Relaxed point defects in OAl2Si34C35 (Fmm2)

Each is one defect in a periodic cell, named by the atoms that it adds and removes. Nearby atoms may have rearranged, and its site needn't be the most stable one. Unless it was free, the lattice is the bulk crystal's, which may come from another functional.

One C vacancy (Al2C34OSi34, charge -4), loosely relaxed in r2SCAN:
71
Lattice="0 0 8.7317 -9.2529 0 4.3659 0 -9.2577 4.3659" pbc="T T T"
C -1.529 -1.602 2.217
Si -0.008 -4.803 3.252
Si -3.058 -1.545 3.275
C -0.001 -3.173 4.373
C -6.154 -3.066 4.353
C -3.085 -3.09 4.374
C -3.073 -0.005 4.373
Al -1.516 -9.227 5.432
Si -4.611 -6.16 5.447
Si -1.391 -6.201 5.388
Si -7.699 -3.089 5.467
Si -4.629 -3.082 5.454
Si -1.537 -3.121 5.465
C -4.606 -7.702 6.533
C -7.68 -4.614 6.513
C -4.629 -4.616 6.547
C -4.639 -1.54 6.535
C -1.524 -7.669 6.611
C -1.568 -4.615 6.569
C -7.718 -1.604 6.584
C -1.532 -1.538 6.556
Si -6.176 -7.691 7.619
Si -3.053 -7.699 7.628
Si 0 -4.665 7.616
Si -6.179 -4.641 7.639
Si -3.083 -4.621 7.633
Si -9.251 -1.6 7.649
Si -6.189 -1.545 7.639
Si -3.1 -1.523 7.634
Si -9.247 -7.107 7.831
C -6.125 -9.243 8.663
C -6.146 -6.163 8.727
C -3.095 -6.155 8.726
C 0.001 -6.169 8.746
C -6.166 -3.09 8.74
C -3.099 -3.065 8.725
C -9.25 -0.026 8.738
C -6.173 -0.004 8.737
Al -7.73 -9.232 9.801
Si -4.638 -9.243 9.798
Si -1.517 -9.217 9.844
Si -7.869 -6.216 9.754
Si -4.641 -6.16 9.811
Si -1.55 -6.173 9.818
Si -7.717 -3.123 9.829
Si -4.623 -3.082 9.82
Si -1.552 -3.088 9.832
C -4.64 -7.702 10.899
C -1.539 -7.681 10.894
C -7.688 -4.617 10.932
C -4.625 -4.617 10.913
C -1.573 -4.615 10.874
C -7.717 -1.539 10.921
C -4.608 -1.537 10.899
C -7.727 -7.671 10.979
Si -9.251 -7.707 12.01
Si -6.194 -7.699 11.994
Si -3.068 -7.688 11.989
Si -6.173 -4.625 11.996
Si -3.076 -4.641 12.005
Si -9.25 -1.641 11.991
Si -6.148 -1.524 11.996
C -3.121 -9.241 13.026
C -6.158 -6.156 13.091
C -3.104 -6.158 13.098
C -9.252 -3.133 13.094
O -9.246 -0.396 13.142
Si -7.729 -9.219 14.21
Si -4.609 -9.243 14.163
Si -7.701 -6.174 14.185
C -7.703 -7.686 15.262

One C vacancy (Al2C34OSi34, charge -2), loosely relaxed in r2SCAN:
71
Lattice="0 0 8.7317 -9.2529 0 4.3659 0 -9.2577 4.3659" pbc="T T T"
C -1.528 -1.605 2.222
Si -0.002 -4.727 3.126
Si -3.059 -1.553 3.27
C -2.994 -6.17 4.358
C -6.142 -3.054 4.364
C -3.079 -3.091 4.38
C -3.078 -0.009 4.361
Al -1.52 -9.252 5.434
Si -1.275 -6.304 5.419
Si -4.573 -6.164 5.451
Si -7.688 -3.067 5.458
Si -4.623 -3.074 5.463
Si -1.525 -3.128 5.459
Al -7.704 -0.017 5.458
C -4.623 -7.698 6.539
C -1.509 -4.659 6.53
C -7.663 -4.604 6.495
C -4.623 -4.622 6.543
C -4.64 -1.532 6.541
C -1.505 -7.698 6.624
C -7.713 -1.61 6.601
C -1.527 -1.541 6.556
Si -6.195 -7.694 7.646
Si -3.069 -7.709 7.627
Si -6.179 -4.626 7.638
Si -3.072 -4.631 7.605
Si -9.249 -1.605 7.647
Si -3.1 -1.525 7.626
Si -6.187 -1.543 7.654
C -6.124 -9.247 8.664
C -6.245 -6.151 8.745
C -3.135 -6.156 8.699
C -9.247 -3.192 8.728
C -6.16 -3.09 8.745
C -3.087 -3.075 8.699
C 0.001 -3.106 8.742
C -9.249 -0.039 8.751
Si -1.536 -9.25 9.816
Si -4.638 -9.248 9.797
Si -4.676 -6.157 9.818
Si -1.59 -6.152 9.772
Si -7.707 -3.108 9.833
Si -4.612 -3.088 9.816
Si -1.56 -3.066 9.816
Si -7.833 -6.124 9.96
C -1.604 -7.683 10.822
C -1.593 -4.6 10.841
C -4.651 -7.703 10.894
C -4.619 -4.623 10.922
C -7.716 -1.536 10.928
C -4.601 -1.544 10.893
C -7.728 -7.686 10.981
C -7.669 -4.567 10.996
Si -9.245 -7.729 12.038
Si -6.181 -7.712 12.004
Si -3.09 -7.704 11.978
Si -0.188 -7.165 11.973
Si -9.245 -4.637 12.017
Si -6.143 -4.605 12.032
Si -3.063 -4.63 12.003
Si -9.246 -1.622 11.997
Si -6.139 -1.527 11.992
C -3.124 -9.242 13.026
C -6.188 -9.248 13.127
C -9.251 -6.169 13.115
C -6.131 -6.166 13.105
O -9.228 -0.345 13.136
Si -7.746 -9.234 14.233
Si -4.613 -9.245 14.17
Si -7.696 -6.16 14.189
C -7.769 -7.667 15.337

One C vacancy (Al2C34OSi34, charge +1, atomic moments summing to 0.4 μB), loosely relaxed in r2SCAN:
71
Lattice="0 0 8.7317 -9.2529 0 4.3659 0 -9.2577 4.3659" pbc="T T T"
C -1.522 -1.603 2.216
Si -3.075 -1.545 3.262
C -3.087 -6.168 4.365
C -3.093 -3.083 4.355
Si -1.554 -3.072 5.44
Si -4.623 -0.001 5.445
Si -1.549 -0.004 5.447
Al -1.592 -9.257 5.486
Si -4.632 -6.166 5.47
Si -1.549 -6.151 5.47
Si -7.704 -3.083 5.466
Si -4.631 -3.087 5.455
Al -7.656 -0.002 5.486
C -4.61 -7.706 6.541
C -7.733 -4.644 6.538
C -1.561 -4.594 6.526
C -4.631 -1.548 6.534
C -1.547 -1.526 6.55
C -1.516 -7.625 6.608
C -4.625 -4.628 6.555
C -7.726 -1.605 6.583
Si -3.074 -7.708 7.648
Si -9.252 -4.628 7.648
Si -6.165 -4.632 7.641
Si -3.077 -4.621 7.644
Si -0.007 -4.498 7.565
Si -9.252 -1.581 7.635
Si -6.175 -1.547 7.63
Si -3.107 -1.537 7.64
Si -6.129 -7.722 7.652
C -6.111 -9.257 8.68
C -3.071 -9.256 8.727
C -9.252 -6.198 8.739
C -6.161 -6.169 8.736
C -3.045 -6.169 8.744
C -6.16 -3.085 8.725
C -3.08 -3.087 8.73
C -9.251 -0.01 8.743
C -6.177 0.001 8.728
C -9.252 -3.098 8.754
Si -7.703 -6.152 9.837
Si -4.621 -6.166 9.836
Si -7.7 -3.075 9.81
Si -4.622 -3.087 9.822
Si -1.547 -3.08 9.83
Si -7.7 -0.006 9.814
Si -1.535 -6.194 9.874
C -4.638 -7.707 10.906
C -1.54 -7.746 10.934
C -7.698 -4.599 10.898
C -4.628 -4.629 10.922
C -1.516 -4.641 10.904
C -7.702 -1.527 10.917
C -4.616 -1.545 10.898
C -7.729 -7.626 10.972
Si -9.251 -1.599 11.921
Si -9.249 -7.81 11.963
Si -6.174 -7.709 12.014
Si -3.117 -7.718 12.014
Si -6.177 -4.622 12.011
Si -3.089 -4.632 12.007
Si -6.142 -1.538 12.005
C -3.136 -9.252 13.044
O 0.001 -9.217 12.982
C -6.203 -6.171 13.106
C -6.173 -3.087 13.096
C -9.251 -3.013 13.109
Si -4.625 -9.256 14.176
Si -7.719 -6.206 14.242
C -7.702 -7.756 15.309
Si -9.25 -7.663 16.326

One C vacancy (Al2C34OSi34, charge -1, atomic moments summing to 0.5 μB), loosely relaxed in r2SCAN:
71
Lattice="0 0 8.7317 -9.2529 0 4.3659 0 -9.2577 4.3659" pbc="T T T"
Al -1.543 -0.031 1.078
C -1.529 -1.612 2.227
Si 0.001 -4.646 3.114
Si -3.054 -1.544 3.284
Si -0.016 -6.965 3.428
C -6.117 0.001 4.294
C -3.087 -3.089 4.379
Si -1.6 -6.279 5.443
Si -7.689 -3.066 5.444
Si -4.637 -3.085 5.447
Si -1.534 -3.111 5.447
Al -7.707 -0.029 5.443
Si -4.638 0 5.437
Si -4.638 -6.17 5.455
C -4.606 -7.711 6.531
C -1.52 -4.67 6.505
C -7.655 -4.589 6.489
C -4.628 -4.628 6.54
C -4.653 -1.545 6.532
C -1.526 -7.701 6.605
C -7.72 -1.61 6.592
C -1.529 -1.542 6.563
Si -6.147 -7.714 7.63
Si -3.07 -7.723 7.646
Si -6.164 -4.618 7.633
Si -3.081 -4.644 7.616
Si -9.251 -1.584 7.647
Si -3.111 -1.536 7.618
Si -6.196 -1.543 7.65
C -6.126 -6.169 8.714
C -3.08 -6.172 8.718
C -9.251 -3.164 8.729
C -6.163 -3.088 8.744
C -3.085 -3.086 8.691
C -3.134 -0.001 8.66
C -3.057 -9.249 8.766
O 0.001 -0.302 8.765
C -9.252 -0.011 8.756
Si -7.642 -6.262 9.821
Si -4.613 -6.169 9.819
Si -1.552 -6.152 9.82
Si -7.716 -3.109 9.813
Si -4.613 -3.087 9.812
Si -1.56 -3.068 9.808
Si -4.614 0 9.803
Si -1.503 -9.219 9.879
C -4.644 -7.712 10.896
C -7.723 -4.66 10.881
C -4.621 -4.629 10.907
C -1.594 -4.589 10.852
C -7.72 -1.542 10.929
C -4.595 -1.547 10.897
C -7.724 -7.697 10.969
C -1.52 -7.636 10.984
Si -9.251 -7.714 12.026
Si -6.18 -7.723 12.013
Si -3.106 -7.715 11.995
Si -9.25 -4.664 11.992
Si -6.167 -4.639 11.988
Si -3.085 -4.618 11.999
Si -9.251 -1.609 11.999
Si -6.139 -1.534 11.984
C -6.194 -9.249 13.134
C -9.251 -6.17 13.12
C -6.166 -6.172 13.091
C -3.121 -6.17 13.081
C -9.251 -3.115 13.084
C -6.163 -3.081 13.059
Si -7.749 -9.219 14.248
Si -7.699 -6.153 14.192
C -7.735 -7.636 15.359

One Al vacancy (AlC35OSi34, charge -3), relaxed in r2SCAN:
71
Lattice="0 0 8.7317 -9.2529 0 4.3659 0 -9.2577 4.3659" pbc="T T T"
C -1.517 -1.6 2.22
Si -3.068 -1.539 3.263
C -6.06 0 4.271
C -3.074 -6.166 4.365
C -6.171 -3.085 4.366
C -3.092 -3.086 4.374
C -0.012 -3.114 4.405
C -3.059 0 4.366
Si -4.681 0 5.418
Al -1.509 -9.255 5.46
Si -4.619 -6.166 5.462
Si -1.537 -6.181 5.478
Si -4.642 -3.075 5.46
Si -1.548 -3.095 5.462
Si -7.699 -3.031 5.505
C -4.608 -7.695 6.529
C -4.635 -1.545 6.538
C -1.542 -1.542 6.545
C -1.517 -7.655 6.586
C -7.709 -4.653 6.553
C -4.623 -4.62 6.558
C -1.543 -4.624 6.559
C -7.721 -1.661 6.639
Si -3.067 -7.716 7.63
Si -3.084 -4.629 7.648
Si -9.206 -1.558 7.62
Si -6.221 -1.537 7.607
Si -3.109 -1.532 7.632
Si -6.152 -7.762 7.675
Si -9.243 -4.641 7.653
Si -6.174 -4.63 7.658
C -9.251 -6.219 8.739
C -6.171 -6.171 8.733
C -3.092 -6.17 8.741
C -3.073 -3.09 8.73
C -9.247 0 8.734
C -6.173 0 8.734
C -3.127 0 8.681
C -0.011 -6.143 8.774
C -6.15 -3.087 8.753
Si -1.533 -9.256 9.799
Si -4.643 -6.182 9.826
Si -1.548 -6.161 9.83
Si -7.705 -3.082 9.832
Si -4.619 -3.091 9.826
Si -1.536 -3.074 9.843
Si -7.706 0 9.807
Si -7.7 -6.224 9.871
C -4.635 -7.712 10.903
C -1.542 -7.714 10.912
C -7.709 -4.602 10.917
C -4.624 -4.636 10.924
C -1.543 -4.631 10.925
C -4.609 -1.562 10.893
C -7.711 -1.52 10.923
C -7.721 -7.591 11.006
Si -9.206 -7.695 11.987
Si -6.22 -7.719 11.972
Si -3.109 -7.725 11.998
Si -9.242 -4.616 12.018
Si -6.175 -4.627 12.024
Si -3.085 -4.628 12.014
Si -9.247 -1.545 11.969
Si -6.152 -1.495 12.039
O -0.164 -9.256 12.822
C -6.151 -6.171 13.121
C -9.25 -3.036 13.105
Si -4.624 -9.257 14.172
Si -7.704 -6.173 14.2
C -7.711 -7.736 15.291
Si -9.248 -7.71 16.335

One Si vacancy (Al2C35OSi33, charge -4), relaxed in r2SCAN:
71
Lattice="0 0 8.7317 -9.2529 0 4.3659 0 -9.2577 4.3659" pbc="T T T"
C -1.53 -1.602 2.217
Si 0 -4.685 3.324
Si -3.068 -1.547 3.261
Si 0.001 -1.542 3.291
C -3.073 -0.018 4.338
C -3.078 -6.168 4.365
C -6.165 -3.074 4.369
C -3.085 -3.088 4.375
C -0.001 -3.067 4.385
Al -1.531 -9.244 5.428
Si -4.614 -6.175 5.446
Si -1.491 -6.16 5.442
Si -7.711 -3.099 5.487
Si -4.628 -3.084 5.455
Si -1.533 -3.079 5.475
C -4.581 -7.705 6.538
C -4.635 -4.62 6.549
C -4.628 -1.548 6.527
C -1.511 -7.65 6.577
C -7.713 -4.643 6.557
C -1.563 -4.602 6.577
C -7.72 -1.602 6.583
C -1.535 -1.523 6.568
Si -6.191 -7.714 7.592
Si -3.051 -7.704 7.624
Si -6.184 -4.643 7.645
Si -3.09 -4.621 7.647
Si -6.183 -1.547 7.628
Si -3.097 -1.521 7.637
Si 0 -4.64 7.653
C -6.114 -9.25 8.668
C -6.173 -6.17 8.729
C -3.093 -6.15 8.722
C -6.167 -3.088 8.741
C -3.088 -3.074 8.736
C 0.001 -3.092 8.739
C -6.176 -0.019 8.708
C -9.252 -6.055 8.836
Al -7.719 -9.244 9.794
Si -4.627 -9.242 9.793
Si -1.535 -9.196 9.848
Si -7.761 -6.161 9.808
Si -4.637 -6.176 9.812
Si -7.72 -3.08 9.842
Si -4.624 -3.086 9.822
Si -1.542 -6.224 9.87
Si -1.541 -3.099 9.852
C -1.672 -7.723 10.841
C -7.74 -7.65 10.943
C -4.669 -7.705 10.906
C -7.689 -4.603 10.943
C -4.617 -4.62 10.916
C -1.54 -4.643 10.922
C -7.716 -1.523 10.933
C -4.622 -1.549 10.894
Si -9.251 -7.685 12.02
Si -6.201 -7.705 11.993
Si -3.061 -7.714 11.96
Si -6.162 -4.621 12.015
Si -3.068 -4.642 12.011
Si -9.252 -1.565 12.005
Si -6.153 -1.521 12.002
C -3.136 -9.251 13.036
C -9.251 -9.244 13.097
C -9.251 -6.158 13.128
C -6.156 -6.148 13.09
O -9.252 -0.297 13.15
Si -7.717 -9.196 14.212
Si -4.623 -9.243 14.158
Si -7.711 -6.225 14.235
C -7.582 -7.724 15.204

One Si vacancy (Al2C35OSi33, charge -3, atomic moments summing to 0.5 μB), loosely relaxed in r2SCAN:
71
Lattice="0 0 8.7317 -9.2529 0 4.3659 0 -9.2577 4.3659" pbc="T T T"
Al -1.539 -0.005 1.063
C -1.53 -1.609 2.222
Si 0 -4.634 3.267
Si -3.068 -1.545 3.264
Si 0.001 -1.545 3.289
C -3.064 -0.013 4.348
C -3.088 -3.088 4.373
C 0.001 -3.08 4.393
Si -4.627 -6.179 5.447
Al -7.712 -0.004 5.429
Si -1.549 -6.176 5.459
Si -7.707 -3.092 5.479
Si -4.633 -3.084 5.451
Si -1.542 -3.072 5.472
C -4.581 -7.707 6.539
C -7.705 -4.638 6.547
C -4.634 -4.623 6.542
C -4.631 -1.55 6.526
C -1.506 -7.661 6.573
C -1.546 -4.607 6.56
C -7.72 -1.607 6.588
C -1.534 -1.523 6.57
Si -6.175 -7.718 7.601
Si -3.051 -7.71 7.626
Si -6.174 -4.637 7.642
Si -3.09 -4.628 7.638
Si 0 -1.567 7.643
Si -6.182 -1.545 7.632
Si -3.101 -1.522 7.634
Si 0.001 -4.642 7.659
C -6.109 -9.252 8.67
C -6.159 -6.17 8.725
C -3.085 -6.153 8.717
C -6.164 -3.089 8.739
C -3.082 -3.081 8.724
C 0.001 -3.093 8.738
C -6.186 -0.014 8.718
O 0.001 -0.292 8.785
C -9.251 -5.989 8.858
Si -4.624 -9.244 9.795
Si -7.702 -6.175 9.826
Si -4.624 -6.18 9.814
Si -7.711 -3.072 9.839
Si -4.619 -3.085 9.818
Si -1.545 -3.094 9.844
Si -1.533 -9.194 9.861
Si -1.543 -6.221 9.868
C -7.744 -7.661 10.938
C -4.671 -7.707 10.907
C -1.66 -7.709 10.869
C -7.704 -4.607 10.927
C -4.618 -4.623 10.908
C -1.548 -4.639 10.913
C -7.718 -1.522 10.936
C -4.619 -1.55 10.893
Si -9.25 -7.692 12.026
Si -6.2 -7.71 11.995
Si -3.075 -7.719 11.966
Si -6.161 -4.625 12.005
Si -3.078 -4.637 12.008
Si -6.15 -1.521 11.999
C -3.143 -9.254 13.037
C -9.252 -9.252 13.108
C -9.251 -6.161 13.13
C -6.165 -6.15 13.085
C -3.093 -6.169 13.091
C -6.17 -3.079 13.089
Si -7.722 -9.195 14.226
Si -4.628 -9.245 14.161
Si -7.709 -6.219 14.231
C -7.591 -7.707 15.233

One Si vacancy (Al2C35OSi33, charge -1, atomic moments summing to 0.5 μB), loosely relaxed in r2SCAN:
71
Lattice="0 0 8.7317 -9.2529 0 4.3659 0 -9.2577 4.3659" pbc="T T T"
Al -1.532 -0.013 1.076
C -1.528 -1.608 2.227
Si -0.003 -4.612 3.27
Si -3.066 -1.556 3.267
C -6.121 0 4.309
C -3.083 -6.169 4.366
C -6.169 -3.081 4.367
C -3.086 -3.09 4.381
C 0 -3.081 4.4
C -3.078 -0.007 4.355
C -0.007 -5.978 4.502
Al -7.716 -0.017 5.443
Si -4.632 0 5.437
Si -1.528 -0.01 5.447
Si -4.622 -6.168 5.456
Si -1.56 -6.162 5.484
Si -7.707 -3.087 5.479
Si -4.632 -3.085 5.458
Si -1.542 -3.08 5.474
C -4.596 -7.708 6.528
C -4.634 -1.549 6.535
C -1.515 -7.659 6.571
C -7.711 -4.638 6.555
C -4.635 -4.626 6.552
C -1.552 -4.603 6.572
C -7.721 -1.611 6.594
C -1.531 -1.525 6.574
Si -6.135 -7.721 7.646
Si -3.058 -7.712 7.627
Si -0.001 -7.689 7.645
Si -6.173 -4.63 7.649
Si -3.094 -4.615 7.647
Si -9.252 -1.56 7.646
Si -6.182 -1.557 7.633
Si -3.104 -1.53 7.638
Si -0.001 -4.624 7.651
C -6.172 -6.171 8.73
C -3.096 -6.161 8.725
C -6.166 -3.089 8.748
C -3.084 -3.079 8.734
C 0.001 -3.089 8.746
C -6.17 -0.008 8.719
C 0 -6.153 8.751
Si -7.697 -6.169 9.847
Si -4.629 -6.17 9.821
Si -1.54 -6.149 9.821
Si -7.711 -3.08 9.84
Si -4.621 -3.085 9.825
Si -1.547 -3.084 9.845
Si -7.718 -0.011 9.808
Si -4.615 -0.001 9.803
C -1.708 -7.707 10.795
C -7.738 -7.663 10.938
C -4.65 -7.708 10.897
C -7.704 -4.605 10.934
C -4.62 -4.627 10.918
C -1.544 -4.634 10.918
C -7.719 -1.526 10.94
C -4.616 -1.549 10.902
Si -6.194 -7.714 11.993
Si -3.113 -7.718 12.015
Si -6.161 -4.619 12.012
Si -3.08 -4.63 12.014
Si -9.251 -1.575 12.015
Si -6.147 -1.532 12.004
C -3.128 -9.255 13.04
C -9.251 -9.256 13.094
C -6.157 -6.165 13.092
O -9.25 -0.261 13.125
Si -7.714 -6.154 14.185
C -7.525 -7.715 15.145

One interstitial O atom (Al2C35O2Si34, charge -2), relaxed in r2SCAN:
73
Lattice="0 0 8.7317 -9.2529 0 4.3659 0 -9.2577 4.3659" pbc="T T T"
C -1.52 -1.595 2.222
Si -3.059 -1.541 3.275
C -6.096 -0.002 4.315
O -0.926 -7.984 4.45
C -6.166 -3.073 4.368
C -3.084 -3.08 4.387
C -3.081 -0.008 4.387
Si -1.492 -6.27 5.423
Al -1.568 -9.223 5.472
Si -4.614 -6.174 5.46
Si -7.702 -3.086 5.473
Si -4.632 -3.079 5.462
Si -1.538 -3.084 5.483
Al -7.664 -0.063 5.481
Si -4.629 -0.002 5.453
C -7.69 -4.615 6.548
C -4.629 -4.623 6.544
C -1.543 -4.64 6.541
C -4.64 -1.551 6.549
C -4.638 -7.705 6.553
C -7.698 -1.634 6.637
C -1.519 -1.517 6.59
C -1.581 -7.633 6.727
Si -0.007 -4.671 7.637
Si -6.159 -4.629 7.648
Si -3.083 -4.619 7.628
Si -9.234 -4.497 7.633
Si -6.169 -7.719 7.661
Si -3.101 -7.687 7.688
Si -0.027 -7.693 7.67
Si -6.177 -1.559 7.667
Si -9.248 -1.526 7.656
Si -3.106 -1.527 7.655
C 0 -9.245 8.746
C -6.165 -6.165 8.739
C -3.137 -6.121 8.745
C -9.178 -5.926 8.71
C -3.082 -3.083 8.728
C -3.199 -0.019 8.683
C -6.143 -3.103 8.757
C -9.252 -3.02 8.769
Si -1.533 -9.233 9.821
Si -4.644 -6.156 9.843
Si -7.708 -6.134 9.821
Si -1.577 -6.119 9.78
Si -7.696 -3.089 9.826
Si -4.608 -3.091 9.837
Si -1.542 -3.076 9.83
Si -7.746 0 9.847
C -1.597 -7.644 10.805
C -7.767 -7.654 10.92
C -4.655 -7.707 10.91
C -7.7 -4.614 10.93
C -4.626 -4.621 10.946
C -1.543 -4.606 10.916
C -7.689 -1.56 10.912
C -4.61 -1.547 10.907
Si -0.111 -7.399 11.922
Si -6.215 -7.71 11.996
Si -3.09 -7.724 12.007
Si -6.173 -4.619 12.027
Si -3.073 -4.629 12.028
Si -9.204 -1.693 11.995
Si -6.139 -1.533 12.005
C -6.215 -9.25 13.117
C -9.246 -6.161 13.128
C -6.175 -6.173 13.116
C -3.084 -6.172 13.096
C -9.251 -3.178 13.101
O -9.007 -0.591 13.175
Si -4.644 -9.253 14.176
Si -7.72 -6.157 14.209
C -7.758 -7.72 15.338

One interstitial O atom (Al2C35O2Si34, charge -1, atomic moments summing to 0.6 μB), loosely relaxed in r2SCAN:
73
Lattice="0 0 8.7317 -9.2529 0 4.3659 0 -9.2577 4.3659" pbc="T T T"
Al -1.525 -0.098 0.969
C -1.516 -1.58 2.233
Si -3.066 -1.541 3.277
C -6.102 -0.009 4.312
C -3.084 -6.166 4.363
C -6.162 -3.08 4.364
C -3.081 -3.078 4.381
C -3.081 -0.009 4.386
O -0.97 -7.933 4.55
Si -1.487 -6.212 5.401
Si -4.615 -6.172 5.459
Si -7.696 -3.092 5.468
Si -4.631 -3.084 5.457
Si -1.537 -3.07 5.473
Al -7.669 -0.073 5.47
Si -4.637 -0.007 5.456
C -4.644 -7.712 6.545
C -7.687 -4.613 6.545
C -4.626 -4.625 6.544
C -1.54 -4.619 6.542
C -4.646 -1.556 6.543
C -7.7 -1.634 6.626
C -1.523 -1.512 6.585
C -1.564 -7.507 6.772
Si -0.005 -4.667 7.636
Si -6.157 -4.628 7.647
Si -3.079 -4.619 7.622
Si -9.224 -4.487 7.628
Si -3.117 -1.542 7.64
Si -6.176 -7.722 7.666
Si -3.146 -7.715 7.688
Si -6.182 -1.56 7.663
Si -9.235 -1.524 7.661
C -6.163 -6.165 8.737
C -3.118 -6.134 8.736
C -9.172 -5.909 8.709
C -3.083 -3.088 8.728
C -3.202 -0.026 8.675
C -6.147 -3.101 8.753
C -9.249 -3.015 8.765
Si -1.53 -9.226 9.826
Si -4.647 -6.165 9.843
Si -7.704 -6.127 9.822
Si -1.571 -6.13 9.793
Si -7.695 -3.088 9.827
Si -4.613 -3.093 9.834
Si -1.541 -3.087 9.824
Si -4.649 -0.007 9.809
Si -7.74 0 9.858
C -1.588 -7.65 10.84
C -7.761 -7.66 10.91
C -4.656 -7.713 10.908
C -7.699 -4.614 10.931
C -4.624 -4.627 10.937
C -1.541 -4.605 10.921
C -7.689 -1.559 10.916
C -4.607 -1.552 10.906
Si -6.209 -7.715 11.995
Si -3.104 -7.721 12.007
Si -0.118 -7.405 11.977
Si -6.174 -4.627 12.026
Si -3.079 -4.624 12.025
Si -9.206 -1.702 11.982
Si -6.136 -1.54 12.003
Si -9.223 -7.696 12.055
C -6.214 -9.252 13.117
C -9.247 -9.242 13.115
C -9.248 -6.16 13.134
C -6.177 -6.181 13.119
C -9.248 -3.174 13.099
O -9.065 -0.567 13.161
Si -7.715 -6.162 14.224
C -7.771 -7.726 15.36

One interstitial C atom (Al2C36OSi34, charge +4), loosely relaxed in r2SCAN:
73
Lattice="0 0 8.7317 -9.2529 0 4.3659 0 -9.2577 4.3659" pbc="T T T"
C -1.294 -1.634 2.11
Si -0.002 -4.624 3.265
Si -3.154 -1.544 3.335
Si 0 -1.529 3.534
C -6.104 -0.004 4.294
C -3.056 0.001 4.343
C -3.086 -6.167 4.367
C -0.001 -6.173 4.36
C -3.056 -3.085 4.359
C -0.002 -3.116 4.424
Al -1.598 -9.155 5.404
Si -7.558 -3.221 5.43
Si -4.623 -6.175 5.451
Si -1.551 -6.171 5.451
Si -4.614 -3.099 5.457
Si -1.549 -3.09 5.484
C -9.252 -1.911 5.825
C -4.617 -7.71 6.527
C -4.628 -4.63 6.54
C -7.954 -1.642 6.483
C -4.667 -1.549 6.516
C -1.519 -7.647 6.583
C -7.7 -4.655 6.55
C -1.549 -4.609 6.572
C -1.555 -1.522 6.553
Si -0.002 -1.492 7.533
Si -6.138 -7.705 7.629
Si -3.078 -7.699 7.62
Si -0.001 -7.687 7.634
Si -0.001 -4.788 7.551
Si -3.112 -4.657 7.635
Si -6.157 -4.646 7.645
Si -3.123 -1.529 7.633
Si -6.105 -1.544 7.698
C -6.168 -6.167 8.732
C -3.097 -6.177 8.73
C -6.199 -3.086 8.725
C -3.134 -3.095 8.696
C -3.15 -0.003 8.66
C 0 -9.205 8.781
C -0.001 -6.146 8.772
C -0.001 -2.771 8.945
Al -7.656 -9.156 9.77
Si -4.636 -9.245 9.801
Si -1.56 -9.227 9.83
Si -7.704 -6.171 9.816
Si -4.632 -6.175 9.817
Si -1.571 -6.181 9.814
Si -1.697 -3.217 9.795
Si -4.643 -3.1 9.822
Si -7.707 -3.09 9.85
C -4.636 -7.711 10.892
C -1.556 -7.71 10.918
C -7.734 -7.649 10.949
C -1.557 -4.652 10.916
C -7.707 -4.608 10.939
C -4.628 -4.632 10.906
C -4.589 -1.551 10.881
C -7.702 -1.521 10.921
Si 0 -7.597 11.903
Si -6.175 -7.7 11.986
Si -3.116 -7.705 11.995
Si -6.144 -4.657 12.001
Si -3.1 -4.647 12.011
Si -6.135 -1.53 11.997
O -0.001 -9.177 12.91
C -6.198 -9.256 13.076
C -6.158 -6.178 13.096
C -6.121 -3.095 13.061
Si -7.694 -9.227 14.197
Si -4.62 -9.245 14.166
Si -7.684 -6.183 14.18
C -7.697 -7.711 15.285

One interstitial C atom (Al2C36OSi34, charge -2), loosely relaxed in r2SCAN:
73
Lattice="0 0 8.7317 -9.2529 0 4.3659 0 -9.2577 4.3659" pbc="T T T"
O -0.185 -0.039 0.947
C -1.598 -1.678 2.303
Si -3.1 -1.584 3.307
C -3.113 -3.119 4.382
Si -4.603 -6.164 5.435
Si -1.542 -3.09 5.43
Si -1.54 -6.172 5.461
Si -7.698 -3.067 5.454
Si -4.638 -3.092 5.45
Al -1.822 -9.251 5.706
C -4.605 -7.7 6.515
C -7.697 -4.64 6.524
C -4.618 -4.633 6.534
C -1.532 -4.607 6.529
C -1.534 -1.552 6.489
C -4.609 -1.548 6.521
C -7.676 -1.628 6.59
C -1.592 -7.568 6.66
Si -6.146 -7.729 7.611
Si -9.243 -4.636 7.623
Si -6.157 -4.641 7.617
Si -3.075 -4.614 7.624
Si -9.243 -1.567 7.614
Si -6.155 -1.562 7.614
Si -3.065 -1.531 7.612
Si -3.097 -7.661 7.669
C -6.025 -9.253 8.657
C -3.052 -9.251 8.721
C -9.246 -6.186 8.712
C -6.166 -6.174 8.707
C -3.111 -6.126 8.745
C -9.24 -3.109 8.724
C -6.125 -3.108 8.705
C -3.064 -3.076 8.708
Al -7.634 -9.254 9.81
Si -4.592 -9.251 9.791
Si -1.515 -9.249 9.784
Si -7.7 -6.178 9.817
Si -4.637 -6.153 9.816
Si -1.541 -6.151 9.795
Si -7.675 -3.098 9.771
Si -4.601 -3.082 9.8
Si -1.538 -3.067 9.828
C -7.653 -1.563 10.813
C -4.611 -7.697 10.886
C -1.537 -7.688 10.856
C -7.698 -4.606 10.889
C -4.618 -4.613 10.9
C -1.534 -4.634 10.897
C -4.605 -1.546 10.88
C -7.682 -7.62 10.951
Si -9.193 -1.571 11.876
Si -9.243 -7.677 11.979
Si -6.158 -7.685 11.978
Si -3.067 -7.713 11.978
Si -9.243 -4.604 11.99
Si -6.159 -4.606 11.983
Si -3.077 -4.631 11.991
Si -6.144 -1.517 11.974
C -3.139 -9.251 13.02
C -9.238 -9.251 13.055
C -6.161 -9.252 13.055
C -3.066 -6.169 13.074
C -9.239 -6.135 13.091
C -6.128 -6.139 13.072
C -9.243 -3.051 13.078
C -6.166 -3.072 13.073
Si -7.693 -9.252 14.127
Si -4.638 -9.251 14.144
Si -7.677 -6.15 14.141
C -7.657 -7.686 15.184
Si -9.201 -7.668 16.249
C -8.971 -9.247 17.063
